Relaxed crystal structures

CsAgCrTe2 (Cccm), relaxed in r2SCAN:
{"group": "Cccm", "cell": {"a": 6.392, "b": 16.141, "c": 6.296}, "sites": [["Cr", "4a", 0, 0, 0.25], ["Ag", "4b", 0, 0.5, 0.25], ["Cs", "4f", 0.25, 0.75, 0], ["Te", "8l", 0.229, 0.1045, 0]]}

K3Ag2CrTe3 (P4/nmm), relaxed in r2SCAN:
{"group": "P4/nmm", "origin": 1, "cell": {"a": 4.771, "c": 23.923}, "sites": [["Cr", "2a", 0, 0, 0], ["Ag", "4f", 0, 0, 0.3329], ["Te", "2c", 0, 0.5, 0.0659], ["Te", "2c", 0, 0.5, 0.7385], ["Te", "2c", 0, 0.5, 0.4045], ["K", "2c", 0, 0.5, 0.8891], ["K", "2c", 0, 0.5, 0.2217], ["K", "2c", 0, 0.5, 0.5567]]}

K4CrAgSb2 (Pmma), relaxed in r2SCAN:
{"group": "Pmma", "cell": {"a": 6.139, "b": 10.532, "c": 8.57}, "sites": [["Cr", "2a", 0, 0, 0], ["Ag", "2d", 0, 0.5, 0.5], ["Sb", "2e", 0.25, 0, 0.2647], ["Sb", "2f", 0.25, 0.5, 0.7608], ["K", "4k", 0.25, 0.1733, 0.6379], ["K", "4k", 0.25, 0.6706, 0.146]]}

Cs3Ag2CrTe3 (P4/nmm), relaxed in r2SCAN:
{"group": "P4/nmm", "origin": 1, "cell": {"a": 4.985, "c": 25.731}, "sites": [["Cr", "2a", 0, 0, 0], ["Ag", "4f", 0, 0, 0.3331], ["Te", "2c", 0, 0.5, 0.0564], ["Te", "2c", 0, 0.5, 0.728], ["Te", "2c", 0, 0.5, 0.3942], ["Cs", "2c", 0, 0.5, 0.8874], ["Cs", "2c", 0, 0.5, 0.2205], ["Cs", "2c", 0, 0.5, 0.5546]]}

AgMn3CrSe5 (R3m), relaxed in r2SCAN:
{"group": "R3m", "cell": {"a": 3.804, "c": 49.172}, "sites": [["Cr", "3a", 0, 0, 0], ["Mn", "3a", 0, 0, 0.0652], ["Mn", "3a", 0, 0, 0.1292], ["Mn", "3a", 0, 0, 0.1935], ["Ag", "3a", 0, 0, 0.5891], ["Se", "3a", 0, 0, 0.364], ["Se", "3a", 0, 0, 0.7615], ["Se", "3a", 0, 0, 0.4921], ["Se", "3a", 0, 0, 0.889], ["Se", "3a", 0, 0, 0.641]]}

AgMn3CrSe5 (P3m1), relaxed in r2SCAN:
{"group": "P3m1", "cell": {"a": 3.939, "c": 17.401}, "sites": [["Cr", "1a", 0, 0, 0], ["Se", "1b", "1/3", "2/3", 0.0742], ["Mn", "1b", "1/3", "2/3", 0.2177], ["Se", "1c", "2/3", "1/3", 0.277], ["Mn", "1c", "2/3", "1/3", 0.4204], ["Se", "1a", 0, 0, 0.4795], ["Mn", "1a", 0, 0, 0.623], ["Se", "1b", "1/3", "2/3", 0.6862], ["Ag", "1c", "2/3", "1/3", 0.7829], ["Se", "1c", "2/3", "1/3", 0.9276]]}

AgCo3CrSe5 (Cm), relaxed in r2SCAN:
{"group": "Cm", "cell": {"a": 6.593, "b": 3.87, "c": 16.181, "beta": 91.41}, "sites": [["Ag", "2a", 0, 0, 0], ["Co", "2a", 0.0285, 0, 0.8246], ["Co", "2a", 0.3538, 0, 0.6244], ["Co", "2a", 0.6684, 0, 0.4245], ["Cr", "2a", 0.9994, 0, 0.1969], ["Se", "2a", 0.0237, 0, 0.6769], ["Se", "2a", 0.3303, 0, 0.1111], ["Se", "2a", 0.3408, 0, 0.4761], ["Se", "2a", 0.6676, 0, 0.2765], ["Se", "2a", 0.6974, 0, 0.8799]]}

AgCo3CrSe5 (R3m), relaxed in r2SCAN:
{"group": "R3m", "cell": {"a": 3.838, "c": 99.884}, "sites": [["Cr", "3a", 0, 0, 0], ["Se", "3a", 0, 0, 0.3463], ["Co", "3a", 0, 0, 0.3704], ["Se", "3a", 0, 0, 0.0454], ["Co", "3a", 0, 0, 0.0695], ["Se", "3a", 0, 0, 0.7446], ["Co", "3a", 0, 0, 0.7686], ["Se", "3a", 0, 0, 0.4438], ["Co", "3a", 0, 0, 0.4679], ["Se", "3a", 0, 0, 0.1429], ["Co", "3a", 0, 0, 0.167], ["Se", "3a", 0, 0, 0.8421], ["Co", "3a", 0, 0, 0.8662], ["Se", "3a", 0, 0, 0.5412], ["Ag", "3a", 0, 0, 0.5666], ["Se", "3a", 0, 0, 0.2502], ["Cr", "3a", 0, 0, 0.5976], ["Se", "3a", 0, 0, 0.9437], ["Ag", "3a", 0, 0, 0.969], ["Se", "3a", 0, 0, 0.6527]]}

AgCo3CrSe5 (P3m1), relaxed in r2SCAN:
{"group": "P3m1", "cell": {"a": 3.838, "c": 16.7}, "sites": [["Cr", "1a", 0, 0, 0], ["Se", "1b", "1/3", "2/3", 0.0777], ["Co", "1b", "1/3", "2/3", 0.2215], ["Se", "1a", 0, 0, 0.2722], ["Co", "1a", 0, 0, 0.4168], ["Se", "1b", "1/3", "2/3", 0.468], ["Co", "1b", "1/3", "2/3", 0.6129], ["Se", "1a", 0, 0, 0.6632], ["Ag", "1a", 0, 0, 0.8146], ["Se", "1c", "2/3", "1/3", 0.9166]]}
